Relaxed structures: P-1 HfZrO4(001) [baddeleyite (001)] on Pnma YScO3(110)

2 cells of HfZrO4(001) on 1 of YScO3(110), with [010] along [001]; the film is strained by +4.3% and −4.8% in the plane and −0.3% along its normal. The learned potential PET-MAD placed the film on the substrate, for up to three pairs of terminations. DFT then relaxed up to 6 Å on each side of the interface, with the rest of the substrate held and the rest of the film rigid, and the same atoms of each slab alone.

The interface (16 Hf, 112 O, 16 Sc, 16 Y and 16 Zr atoms), relaxed in r2SCAN+rVV10:
176
Lattice="5.4169 0 0 0 9.7409 0 0 0 53.76" pbc="T T F"
Y 5.351 0.507 7.159
O 0.87 8.279 7.246
O 3.27 0.289 7.326
O 4.695 2.626 7.66
Sc 2.883 2.087 8.327
Sc 0.089 6.872 8.357
O 1.099 0.922 8.916
Y 2.494 8.783 9.034
O 2.053 3.748 9.112
O 4.571 5.413 9.44
O 1.664 6.723 9.492
Y 5.416 3.352 9.645
O 4.662 8.279 9.553
O 3.737 1.365 9.983
Sc 2.766 5.18 10.414
Sc 0 0.304 10.631
O 1.646 8.969 11.133
Y 0.113 6.918 11.417
O 0.691 2.084 11.456
O 3.753 3.736 11.635
O 1.099 4.944 11.745
O 3.413 6.603 11.94
Y 2.809 1.744 12.006
O 4.366 9.477 12.278
Sc 0 3.511 12.835
Sc 2.708 8.382 12.835
O 1.025 7.305 13.415
O 2.006 0.429 13.728
Y 2.606 5.322 13.697
O 4.392 2.051 13.945
O 1.683 3.296 14.039
Y 5.314 0.025 14.286
O 4.715 4.917 14.256
O 3.734 7.782 14.569
Sc 2.708 1.835 15.149
Sc 0 6.705 15.149
O 1.683 5.629 15.729
Y 0.102 3.646 16.011
O 0.702 8.494 16.042
O 3.734 0.374 16.259
O 1.025 1.619 16.353
O 3.41 3.241 16.57
Y 2.811 8.089 16.6
O 4.392 6.106 16.882
Sc 0 0.159 17.463
Sc 2.708 5.029 17.463
O 1.025 3.952 18.043
Y 2.606 1.969 18.325
O 2.006 6.817 18.356
O 4.392 8.439 18.573
O 1.683 9.684 18.667
O 4.715 1.565 18.884
Y 5.314 6.413 18.914
O 3.734 4.43 19.196
Sc 0 3.353 19.777
Sc 2.708 8.223 19.777
O 1.609 2.18 20.292
Y 0.131 0.28 20.612
O 0.722 5.138 20.767
O 3.841 6.821 20.906
O 1.064 8.044 21.049
O 3.436 9.618 21.108
O 4.384 2.793 21.437
Y 2.857 4.845 21.374
Sc 2.745 1.692 21.883
Sc 0.075 6.579 22.242
O 1.1 0.566 22.732
O 2.028 3.24 22.94
Y 2.617 8.538 22.914
O 4.402 5.066 23.159
O 1.916 6.444 23.216
Y 5.376 3.105 23.385
O 3.869 1.025 23.507
O 4.537 7.853 23.785
Sc 5.346 9.675 24.426
Sc 3.283 5.834 24.668
Y 2.552 1.817 25.066
O 0.379 1.958 25.262
O 1.848 9.297 25.265
O 2.593 4.069 25.367
O 4.259 0.267 26.14
O 4.634 5.376 26.142
O 2.126 6.822 26.608
Zr 2.9 8.769 27.051
O 2.199 2.149 27.25
Zr 3.086 4.094 27.282
Hf 0.231 1.369 27.372
Hf 0.356 6.244 27.485
O 4.748 3.054 27.748
O 4.616 7.828 27.695
O 1.376 9.498 28.273
O 1.465 4.684 28.459
O 4.021 0.337 28.653
O 4.125 5.274 28.754
O 0.958 6.974 29.436
O 0.747 1.926 29.533
Hf 5.299 3.747 29.727
Hf 5.253 8.696 29.662
Zr 2.532 1.043 29.974
Zr 2.573 5.899 30.083
O 3.537 2.787 30.227
O 3.641 7.599 30.291
O 1.394 9.256 31.016
O 1.384 4.38 31.07
O 4.254 0.07 31.261
O 4.273 4.914 31.291
O 2.012 1.71 32.058
O 2.012 6.581 32.058
Zr 3.071 3.432 32.272
Zr 3.071 8.303 32.272
Hf 0.351 0.636 32.662
Hf 0.351 5.506 32.662
O 4.743 2.369 32.876
O 4.743 7.239 32.876
O 1.529 4.003 33.661
O 1.529 8.873 33.661
O 4.117 4.539 33.87
O 4.117 9.409 33.87
O 0.904 1.305 34.65
O 0.904 6.176 34.65
Hf 5.293 3.036 34.869
Hf 5.293 7.907 34.869
Zr 2.575 0.237 35.26
Zr 2.575 5.108 35.26
O 3.633 1.96 35.47
O 3.633 6.831 35.47
O 1.391 3.595 36.264
O 1.391 8.465 36.264
O 4.262 4.125 36.475
O 4.262 8.996 36.475
O 2.024 0.889 37.267
O 2.024 5.76 37.267
Zr 3.082 2.611 37.48
Zr 3.082 7.482 37.48
Hf 0.363 4.686 37.871
Hf 0.363 9.556 37.871
O 4.755 1.548 38.084
O 4.755 6.418 38.084
O 1.54 3.182 38.869
O 1.54 8.053 38.869
O 4.129 3.718 39.078
O 4.129 8.588 39.078
O 0.916 0.485 39.859
O 0.916 5.355 39.859
Hf 5.305 2.215 40.077
Hf 5.305 7.086 40.077
Zr 2.587 4.287 40.468
Zr 2.587 9.158 40.468
O 3.644 1.14 40.678
O 3.644 6.01 40.678
O 1.383 2.795 41.457
O 1.383 7.665 41.457
O 4.264 3.32 41.733
O 4.264 8.19 41.733
O 2.008 0.12 42.422
O 2.008 4.991 42.422
Zr 3.107 1.806 42.719
Zr 3.107 6.676 42.719
Hf 0.397 3.91 43.071
Hf 0.397 8.781 43.071
O 4.726 0.753 43.358
O 4.726 5.623 43.358
O 1.611 2.489 44.028
O 1.611 7.36 44.028
O 4.189 2.945 44.49
O 4.189 7.816 44.49
O 1.118 4.77 44.947
O 1.118 9.641 44.947
Hf 5.323 1.416 45.398
Hf 5.323 6.287 45.398
Zr 2.53 3.623 45.666
Zr 2.53 8.493 45.666
O 3.8 0.363 46.159
O 3.8 5.234 46.159
O 1.186 2.462 46.595
O 1.186 7.333 46.595

The strained slab of P-1 HfZrO4(001) [baddeleyite (001)] alone (16 Hf, 64 O and 16 Zr atoms), relaxed in r2SCAN+rVV10:
96
Lattice="5.4169 0 0 0 9.7409 0 0 0 33.6" pbc="T T F"
O 4.497 0.377 6.583
O 4.497 5.247 6.583
O 1.88 2.455 7.049
O 1.881 7.324 7.049
Zr 3.146 4.097 7.504
Zr 3.146 8.967 7.504
Hf 0.343 1.419 7.789
Hf 0.344 6.289 7.789
O 4.553 2.941 8.219
O 4.554 7.812 8.218
O 1.476 4.757 8.695
O 1.476 9.628 8.694
O 4.055 0.347 9.142
O 4.055 5.218 9.142
O 0.918 2.071 9.835
O 0.918 6.941 9.835
Hf 5.266 3.794 10.103
Hf 5.266 8.664 10.103
Zr 2.555 1.03 10.454
Zr 2.555 5.9 10.454
O 3.645 2.718 10.74
O 3.645 7.589 10.74
O 1.398 4.38 11.441
O 1.398 9.251 11.441
O 4.278 0.046 11.709
O 4.278 4.917 11.708
O 2.02 1.697 12.489
O 2.02 6.567 12.489
Zr 3.078 3.419 12.703
Zr 3.078 8.289 12.703
Hf 0.358 0.623 13.093
Hf 0.358 5.493 13.093
O 4.75 2.355 13.306
O 4.75 7.226 13.306
O 1.536 3.99 14.092
O 1.536 8.86 14.092
O 4.124 4.525 14.301
O 4.124 9.396 14.301
O 0.912 1.292 15.081
O 0.912 6.162 15.081
Hf 5.3 3.023 15.3
Hf 5.3 7.893 15.3
Zr 2.582 0.224 15.691
Zr 2.582 5.094 15.691
O 3.64 1.947 15.901
O 3.64 6.817 15.901
O 1.398 3.581 16.695
O 1.398 8.452 16.695
O 4.269 4.112 16.906
O 4.269 8.982 16.906
O 2.031 0.876 17.697
O 2.031 5.747 17.697
Zr 3.089 2.598 17.911
Zr 3.089 7.469 17.911
Hf 0.37 4.672 18.302
Hf 0.37 9.543 18.302
O 4.762 1.535 18.515
O 4.762 6.405 18.515
O 1.548 3.169 19.3
O 1.548 8.039 19.3
O 4.136 3.704 19.509
O 4.136 8.575 19.509
O 0.923 0.471 20.29
O 0.923 5.342 20.29
Hf 5.312 2.202 20.508
Hf 5.312 7.072 20.508
Zr 2.594 4.274 20.899
Zr 2.594 9.144 20.899
O 3.652 1.126 21.109
O 3.652 5.997 21.109
O 1.39 2.781 21.888
O 1.39 7.652 21.888
O 4.272 3.306 22.164
O 4.272 8.177 22.164
O 2.015 0.107 22.853
O 2.015 4.977 22.853
Zr 3.115 1.793 23.15
Zr 3.115 6.663 23.15
Hf 0.405 3.897 23.502
Hf 0.405 8.767 23.502
O 4.733 0.74 23.789
O 4.733 5.61 23.789
O 1.618 2.476 24.458
O 1.618 7.346 24.458
O 4.196 2.932 24.921
O 4.196 7.802 24.921
O 1.125 4.757 25.378
O 1.125 9.627 25.378
Hf 5.33 1.403 25.828
Hf 5.33 6.273 25.828
Zr 2.538 3.609 26.097
Zr 2.538 8.479 26.097
O 3.807 0.35 26.59
O 3.807 5.22 26.59
O 1.193 2.449 27.026
O 1.193 7.32 27.026

The interface (16 Hf, 112 O, 16 Sc, 16 Y and 16 Zr atoms), relaxed in r2SCAN+rVV10:
176
Lattice="5.4169 0 0 0 9.7409 0 0 0 53.76" pbc="T T F"
O 0.704 5.636 7.171
Y 2.659 5.24 7.737
O 3.444 7.277 7.702
O 3.901 3.228 7.881
Sc 5.254 6.801 8.42
Sc 2.573 2.067 8.7
O 1.339 0.5 8.92
O 1.793 3.787 9.39
Y 2.679 8.495 9.402
O 4.268 5.472 9.654
Y 5.088 3.46 9.815
O 1.553 6.61 9.755
O 4.783 8.318 9.916
O 3.813 1.438 10.123
Sc 0.12 0.326 10.678
Sc 2.597 5.182 10.853
O 1.699 8.982 11.413
O 0.749 2.133 11.569
Y 0.076 7.031 11.648
O 3.719 3.709 11.859
O 1.009 5.007 12.089
Y 2.847 1.656 12.23
O 3.377 6.596 12.197
O 4.395 9.485 12.48
Sc 0 3.511 13.088
Sc 2.708 8.382 13.088
O 1.025 7.305 13.668
O 2.006 0.429 13.981
Y 2.606 5.322 13.951
O 4.392 2.051 14.198
O 1.683 3.296 14.292
Y 5.314 0.025 14.54
O 4.715 4.917 14.509
O 3.734 7.782 14.822
Sc 2.708 1.835 15.402
Sc 0 6.705 15.402
O 1.683 5.629 15.982
Y 0.102 3.646 16.265
O 0.702 8.494 16.295
O 3.734 0.374 16.512
O 1.025 1.619 16.606
O 3.41 3.241 16.823
Y 2.811 8.089 16.854
O 4.392 6.106 17.136
Sc 0 0.159 17.716
Sc 2.708 5.029 17.716
O 1.025 3.952 18.296
Y 2.606 1.969 18.578
O 2.006 6.817 18.609
O 4.392 8.439 18.826
O 1.683 9.684 18.92
O 4.715 1.565 19.137
Y 5.314 6.413 19.168
O 3.734 4.43 19.45
Sc 0 3.353 20.03
Sc 2.708 8.223 20.03
O 1.692 2.28 20.658
Y 0.132 0.302 20.926
O 0.665 5.143 20.904
O 3.624 6.735 21.13
O 0.998 7.989 21.176
Y 2.77 4.666 21.475
O 3.425 9.623 21.495
O 4.397 2.803 21.75
Sc 5.329 6.569 22.205
Sc 2.798 1.669 22.432
O 1.218 0.502 23.016
O 1.994 3.463 23.252
Y 2.549 8.182 23.306
O 4.216 5.165 23.404
O 1.378 6.211 23.536
O 4.773 8.19 23.487
Y 5.251 3.278 23.815
O 4.043 1.456 24.14
Sc 5.412 0.089 24.532
Sc 2.509 4.936 24.739
O 3.208 6.761 25.169
Y 5.302 6.885 25.228
O 1.42 8.492 25.373
O 1.057 3.695 25.783
O 3.834 3.909 25.994
O 4.27 8.878 26.11
O 1.204 1.052 26.552
O 1.305 5.966 26.726
Zr 2.612 7.641 26.903
Zr 2.428 2.623 26.989
Hf 5.257 4.616 27.401
Hf 5.268 0.016 27.601
O 4.229 6.402 27.583
O 4.021 1.559 27.771
O 0.993 3.188 28.425
O 1.004 8.186 28.382
O 3.56 3.816 28.645
O 3.585 8.646 28.657
O 0.374 5.4 29.402
O 0.403 0.64 29.532
Hf 4.763 7.14 29.591
Hf 4.701 2.342 29.703
Zr 2.043 4.406 30.035
Zr 2.063 9.233 30.055
O 3.098 6.127 30.246
O 3.095 1.246 30.304
O 0.85 7.743 31.023
O 0.841 2.907 31.055
O 3.721 3.457 31.266
O 3.738 8.302 31.254
O 1.49 0.209 32.053
O 1.49 5.08 32.053
Zr 2.548 1.931 32.267
Zr 2.548 6.802 32.267
Hf 5.246 4.005 32.657
Hf 5.246 8.876 32.657
O 4.221 0.868 32.871
O 4.221 5.738 32.871
O 1.007 2.502 33.656
O 1.007 7.372 33.656
O 3.595 3.038 33.865
O 3.595 7.908 33.865
O 0.382 4.675 34.645
O 0.382 9.545 34.645
Hf 4.771 1.535 34.864
Hf 4.771 6.406 34.864
Zr 2.053 3.607 35.255
Zr 2.053 8.477 35.255
O 3.11 0.459 35.465
O 3.11 5.33 35.465
O 0.869 2.094 36.259
O 0.869 6.964 36.259
O 3.739 2.624 36.47
O 3.739 7.495 36.47
O 1.502 4.259 37.262
O 1.502 9.129 37.262
Zr 2.56 1.111 37.475
Zr 2.56 5.981 37.475
Hf 5.258 3.185 37.866
Hf 5.258 8.055 37.866
O 4.233 0.047 38.079
O 4.233 4.917 38.079
O 1.018 1.681 38.864
O 1.018 6.552 38.864
O 3.607 2.217 39.073
O 3.607 7.087 39.073
O 0.394 3.854 39.854
O 0.394 8.725 39.854
Hf 4.783 0.715 40.072
Hf 4.783 5.585 40.072
Zr 2.064 2.786 40.463
Zr 2.064 7.657 40.463
O 3.122 4.509 40.673
O 3.122 9.38 40.673
O 0.861 1.294 41.452
O 0.861 6.164 41.452
O 3.742 1.819 41.728
O 3.742 6.689 41.728
O 1.486 3.49 42.417
O 1.486 8.36 42.417
Zr 2.585 0.305 42.715
Zr 2.585 5.176 42.715
Hf 5.292 2.409 43.066
Hf 5.292 7.28 43.066
O 4.203 4.123 43.353
O 4.203 8.993 43.353
O 1.089 0.988 44.023
O 1.089 5.859 44.023
O 3.667 1.444 44.486
O 3.667 6.315 44.486
O 0.595 3.269 44.943
O 0.595 8.14 44.943
Hf 4.801 4.786 45.393
Hf 4.801 9.656 45.393
Zr 2.008 2.122 45.661
Zr 2.008 6.992 45.661
O 3.278 3.733 46.154
O 3.278 8.603 46.154
O 0.663 0.962 46.59
O 0.663 5.832 46.59

The interface (16 Hf, 112 O, 16 Sc, 16 Y and 16 Zr atoms), relaxed in r2SCAN+rVV10:
176
Lattice="5.4169 0 0 0 9.7409 0 0 0 53.76" pbc="T T F"
Y 5.351 0.507 7.158
O 0.87 8.279 7.245
O 3.27 0.289 7.325
O 4.695 2.626 7.659
Sc 2.883 2.087 8.326
Sc 0.089 6.872 8.356
O 1.099 0.922 8.915
Y 2.494 8.783 9.033
O 2.053 3.748 9.111
O 4.571 5.413 9.439
O 1.664 6.723 9.491
Y 5.416 3.352 9.644
O 4.662 8.279 9.552
O 3.737 1.365 9.982
Sc 2.766 5.18 10.413
Sc 0 0.304 10.63
O 1.646 8.969 11.131
Y 0.113 6.918 11.416
O 0.691 2.084 11.455
O 3.753 3.736 11.633
O 1.099 4.944 11.743
O 3.413 6.603 11.939
Y 2.809 1.744 12.005
O 4.366 9.477 12.276
Sc 0 3.511 12.834
Sc 2.708 8.382 12.834
O 1.025 7.305 13.414
O 2.006 0.429 13.727
Y 2.606 5.322 13.696
O 4.392 2.051 13.943
O 1.683 3.296 14.038
Y 5.314 0.025 14.285
O 4.715 4.917 14.255
O 3.734 7.782 14.567
Sc 2.708 1.835 15.148
Sc 0 6.705 15.148
O 1.683 5.629 15.728
Y 0.102 3.646 16.01
O 0.702 8.494 16.041
O 3.734 0.374 16.258
O 1.025 1.619 16.352
O 3.41 3.241 16.569
Y 2.811 8.089 16.599
O 4.392 6.106 16.881
Sc 0 0.159 17.462
Sc 2.708 5.029 17.462
O 1.025 3.952 18.042
Y 2.606 1.969 18.324
O 2.006 6.817 18.355
O 4.392 8.439 18.571
O 1.683 9.684 18.666
O 4.715 1.565 18.883
Y 5.314 6.413 18.913
O 3.734 4.43 19.195
Sc 0 3.353 19.775
Sc 2.708 8.223 19.775
O 1.609 2.182 20.292
Y 0.134 0.278 20.608
O 0.716 5.133 20.776
O 3.832 6.824 20.914
O 1.063 8.039 21.045
O 3.438 9.619 21.101
O 4.386 2.797 21.437
Y 2.856 4.845 21.374
Sc 2.751 1.691 21.878
Sc 0.063 6.583 22.253
O 1.109 0.561 22.726
Y 2.623 8.533 22.902
O 2.045 3.24 22.95
O 4.384 5.074 23.176
O 1.902 6.447 23.225
Y 5.384 3.127 23.377
O 3.86 1.019 23.5
O 4.547 7.869 23.765
Sc 5.346 9.683 24.412
Sc 3.226 5.812 24.694
Y 2.543 1.829 25.049
O 0.366 1.968 25.235
O 1.823 9.34 25.317
O 2.493 4.093 25.41
O 4.258 0.241 26.124
O 4.6 5.306 26.153
O 2.143 6.859 26.563
Hf 2.908 8.773 27.046
O 2.223 2.134 27.239
Hf 3.094 4.049 27.295
Zr 0.25 1.326 27.354
Zr 0.373 6.215 27.439
O 4.753 3.01 27.745
O 4.606 7.786 27.676
O 1.407 9.457 28.284
O 1.499 4.654 28.448
O 3.994 0.286 28.647
O 4.097 5.228 28.758
O 0.96 6.913 29.428
O 0.76 1.866 29.54
Zr 5.293 3.688 29.729
Zr 5.244 8.635 29.659
Hf 2.537 0.983 29.99
Hf 2.573 5.849 30.081
O 3.525 2.724 30.235
O 3.621 7.549 30.297
O 1.409 9.206 31.021
O 1.404 4.337 31.065
O 4.214 0.026 31.258
O 4.238 4.866 31.291
O 2.011 1.673 32.045
O 2.011 6.543 32.045
Hf 3.04 3.404 32.263
Hf 3.04 8.274 32.263
Zr 0.341 0.605 32.654
Zr 0.341 5.475 32.654
O 4.7 2.328 32.864
O 4.7 7.198 32.864
O 1.525 3.962 33.658
O 1.525 8.833 33.658
O 4.071 4.493 33.87
O 4.071 9.364 33.87
O 0.892 1.257 34.661
O 0.892 6.128 34.661
Zr 5.251 2.979 34.874
Zr 5.251 7.85 34.874
Hf 2.553 0.183 35.265
Hf 2.553 5.053 35.265
O 3.578 1.916 35.478
O 3.578 6.786 35.478
O 1.376 3.55 36.264
O 1.376 8.42 36.264
O 4.204 4.086 36.473
O 4.204 8.956 36.473
O 2 0.852 37.253
O 2 5.723 37.253
Hf 3.028 2.583 37.471
Hf 3.028 7.454 37.471
Zr 0.329 4.655 37.863
Zr 0.329 9.525 37.863
O 4.689 1.507 38.073
O 4.689 6.378 38.073
O 1.514 3.142 38.867
O 1.514 8.012 38.867
O 4.06 3.672 39.078
O 4.06 8.543 39.078
O 0.88 0.437 39.869
O 0.88 5.307 39.869
Zr 5.239 2.158 40.083
Zr 5.239 7.029 40.083
Hf 2.542 4.233 40.473
Hf 2.542 9.103 40.473
O 3.566 1.095 40.687
O 3.566 5.965 40.687
O 1.337 2.76 41.452
O 1.337 7.63 41.452
O 4.164 3.284 41.735
O 4.164 8.155 41.735
O 1.944 0.098 42.409
O 1.944 4.968 42.409
Hf 3.024 1.783 42.713
Hf 3.024 6.653 42.713
Zr 0.326 3.903 43.063
Zr 0.326 8.774 43.063
O 4.622 0.722 43.363
O 4.622 5.593 43.363
O 1.548 2.474 44.016
O 1.548 7.344 44.016
O 4.074 2.89 44.506
O 4.074 7.76 44.506
O 1.054 4.759 44.945
O 1.054 9.63 44.945
Zr 5.228 1.374 45.449
Zr 5.228 6.245 45.449
Hf 2.447 3.588 45.643
Hf 2.447 8.458 45.643
O 3.721 0.271 46.197
O 3.721 5.142 46.197
O 1.133 2.43 46.6
O 1.133 7.301 46.6

The strained slab of P-1 HfZrO4(001) [baddeleyite (001)] alone (16 Hf, 64 O and 16 Zr atoms), relaxed in r2SCAN+rVV10:
96
Lattice="5.4169 0 0 0 9.7409 0 0 0 33.6" pbc="T T F"
O 4.461 0.328 6.571
O 4.461 5.198 6.571
O 1.881 2.461 7.024
O 1.881 7.332 7.024
Hf 3.147 4.057 7.532
Hf 3.147 8.927 7.532
Zr 0.351 1.38 7.737
Zr 0.351 6.251 7.737
O 4.538 2.884 8.218
O 4.538 7.754 8.218
O 1.497 4.726 8.682
O 1.497 9.596 8.682
O 4.026 0.293 9.144
O 4.026 5.163 9.144
O 0.932 2.02 9.828
O 0.932 6.891 9.828
Zr 5.258 3.731 10.106
Zr 5.258 8.602 10.106
Hf 2.552 0.981 10.46
Hf 2.552 5.852 10.46
O 3.625 2.665 10.747
O 3.625 7.536 10.747
O 1.416 4.338 11.439
O 1.416 9.209 11.439
O 4.239 0.002 11.71
O 4.239 4.872 11.709
O 2.014 1.665 12.477
O 2.014 6.535 12.477
Hf 3.042 3.395 12.695
Hf 3.042 8.266 12.695
Zr 0.344 0.597 13.087
Zr 0.344 5.467 13.087
O 4.703 2.32 13.297
O 4.703 7.19 13.297
O 1.528 3.954 14.091
O 1.528 8.824 14.091
O 4.074 4.485 14.302
O 4.074 9.355 14.302
O 0.895 1.249 15.093
O 0.895 6.119 15.093
Zr 5.253 2.971 15.307
Zr 5.253 7.841 15.307
Hf 2.556 0.175 15.697
Hf 2.556 5.045 15.697
O 3.581 1.907 15.911
O 3.581 6.778 15.911
O 1.378 3.541 16.696
O 1.378 8.412 16.696
O 4.207 4.077 16.905
O 4.207 8.948 16.905
O 2.002 0.844 17.685
O 2.002 5.714 17.685
Hf 3.031 2.575 17.904
Hf 3.031 7.445 17.904
Zr 0.332 4.646 18.295
Zr 0.332 9.517 18.295
O 4.691 1.499 18.505
O 4.691 6.369 18.505
O 1.516 3.133 19.299
O 1.516 8.004 19.299
O 4.062 3.664 19.51
O 4.062 8.534 19.51
O 0.883 0.428 20.302
O 0.883 5.298 20.302
Zr 5.242 2.15 20.515
Zr 5.242 7.021 20.515
Hf 2.544 4.224 20.905
Hf 2.544 9.095 20.905
O 3.569 1.087 21.119
O 3.569 5.957 21.119
O 1.339 2.752 21.884
O 1.339 7.622 21.884
O 4.166 3.276 22.167
O 4.166 8.146 22.167
O 1.946 0.089 22.841
O 1.946 4.96 22.841
Hf 3.027 1.774 23.145
Hf 3.027 6.645 23.145
Zr 0.328 3.895 23.495
Zr 0.328 8.765 23.495
O 4.624 0.714 23.796
O 4.624 5.584 23.796
O 1.551 2.465 24.448
O 1.551 7.336 24.448
O 4.077 2.881 24.938
O 4.077 7.752 24.938
O 1.056 4.751 25.377
O 1.056 9.621 25.377
Zr 5.231 1.366 25.881
Zr 5.231 6.236 25.881
Hf 2.45 3.58 26.075
Hf 2.45 8.45 26.075
O 3.724 0.263 26.629
O 3.724 5.133 26.629
O 1.135 2.422 27.032
O 1.135 7.293 27.032
